Relaxed surfaces of Ti2InN (P63/mmc)

Miller indices refer to the conventional cell with roughly a = 3.0 Å, c = 13.9 Å. A slab's termination, or an adsorbate's site, needn't be the most stable one. Unless it was free, the lattice is the bulk crystal's, which may come from another functional.

A (10-10) slab (8 In, 8 N and 16 Ti atoms), relaxed in PBEsol:
32
Lattice="3.0524 0 0 0 13.8886 0 0 0 26.155" pbc="T T F"
In 1.526 3.472 7.306
Ti 0 1.163 8.441
Ti 0 5.781 8.441
N 1.526 0.01 9.089
N 1.526 6.934 9.089
Ti 0 7.958 10.009
Ti 0 12.874 10.009
In 0 3.472 10.077
In 1.526 10.416 10.565
Ti 1.526 1.14 10.933
Ti 1.526 5.805 10.933
N 0 0.017 11.78
N 0 6.927 11.78
Ti 1.526 8.041 12.624
Ti 1.526 12.792 12.624
In 1.526 3.472 12.808
In 0 10.416 13.347
Ti 0 1.096 13.531
Ti 0 5.848 13.531
N 1.526 6.961 14.375
N 1.526 13.872 14.375
Ti 0 8.084 15.222
Ti 0 12.749 15.222
In 0 3.472 15.59
Ti 1.526 1.014 16.146
Ti 1.526 5.93 16.146
In 1.526 10.416 16.078
N 0 6.955 17.066
N 0 13.878 17.066
Ti 1.526 8.107 17.714
Ti 1.526 12.725 17.714
In 0 10.416 18.849

A (0001) slab (2 In, 2 N and 4 Ti atoms), relaxed in PBEsol with the first 3 atoms held:
8
Lattice="3.0524 0 0 -1.5262 2.6435 0 0 0 26.2175" pbc="T T F"
In 1.526 0.881 11.923
Ti 0 1.762 14.294
N 0 0 15.395
Ti 1.526 0.881 7.37
N 0 0 8.449
Ti 0 1.762 9.541
Ti 1.526 0.881 16.505
In 0 1.762 18.919

A (10-11) slab (8 In, 8 N and 16 Ti atoms), relaxed in PBEsol with the first 13 atoms held:
32
Lattice="3.0524 0 0 1.5262 14.1379 0 0 0 25.9425" pbc="T T F"
N 3.052 5.833 11.018
In 1.526 2.258 11.235
Ti 1.526 13.902 11.657
Ti 1.526 6.75 12.09
N 3.052 12.655 12.317
Ti 3.052 4.422 12.544
Ti 1.526 11.409 12.976
In 3.052 8.915 13.399
N 1.526 5.339 13.615
In 3.052 1.763 13.832
Ti 3.052 13.407 14.254
Ti 3.052 6.256 14.687
N 1.526 12.161 14.914
Ti 3.052 5.362 7.652
In 3.052 2.599 8.408
N 1.526 6.395 8.413
Ti 1.526 0.222 9.231
Ti 3.052 7.205 9.52
N 1.526 13.108 9.661
Ti 1.526 4.867 9.942
Ti 3.052 11.949 10.395
In 1.526 9.454 10.608
Ti 1.526 3.954 15.183
Ti 3.052 10.903 15.553
In 1.526 8.406 16.011
N 3.052 4.822 16.259
In 1.526 1.24 16.571
Ti 1.526 12.843 16.835
Ti 1.526 5.806 17.139
N 3.052 11.671 17.573
Ti 1.526 10.415 17.999
In 3.052 7.899 18.698

A (20-21) slab (16 In, 16 N and 32 Ti atoms), relaxed in PBEsol with the first 28 atoms held:
64
Lattice="3.0524 0 0 1.5262 27.9026 0 0 0 26.9753" pbc="T T F"
Ti 1.526 19.226 11.297
In 1.526 2.872 11.511
N 3.052 13.325 11.621
In 1.526 23.778 11.731
Ti 1.526 7.425 11.945
Ti 3.052 0.428 12.164
N 3.052 20.238 12.279
Ti 1.526 12.146 12.394
Ti 3.052 5.149 12.613
In 1.526 16.698 12.827
N 3.052 27.151 12.937
In 3.052 9.702 13.046
Ti 1.526 21.251 13.26
Ti 3.052 14.254 13.48
N 1.526 6.162 13.595
Ti 1.526 25.972 13.71
Ti 3.052 18.975 13.929
In 3.052 2.622 14.143
N 1.526 13.075 14.253
In 3.052 23.528 14.362
Ti 3.052 7.174 14.576
Ti 1.526 0.178 14.795
N 1.526 19.988 14.91
Ti 3.052 11.895 15.025
Ti 1.526 4.899 15.245
In 3.052 16.448 15.459
N 1.526 26.901 15.568
In 1.526 9.451 15.678
In 1.526 17.237 7.469
Ti 3.052 5.624 7.673
N 1.526 6.726 8.331
Ti 3.052 14.787 8.395
In 3.052 2.933 8.677
Ti 3.052 19.466 8.84
N 1.526 13.578 8.936
Ti 3.052 7.634 9.361
N 1.526 20.559 9.603
Ti 1.526 0.634 9.716
Ti 3.052 12.475 9.767
Ti 1.526 5.344 9.992
In 1.526 9.995 10.21
In 3.052 16.965 10.18
N 1.526 27.323 10.26
Ti 3.052 21.464 10.645
Ti 1.526 14.526 10.878
N 3.052 6.399 10.986
Ti 3.052 26.244 11.107
Ti 3.052 21.015 15.87
Ti 1.526 13.964 16.093
N 3.052 5.87 16.25
Ti 3.052 25.706 16.318
Ti 1.526 18.768 16.542
In 1.526 2.351 16.917
N 3.052 12.873 16.944
Ti 1.526 6.934 17.033
In 1.526 23.268 17.008
Ti 1.526 27.754 17.418
Ti 1.526 11.653 17.479
N 3.052 19.681 17.575
Ti 1.526 20.771 18.339
N 3.052 26.655 18.261
In 3.052 9.185 18.388
Ti 1.526 25.443 18.801
In 3.052 22.993 19.719
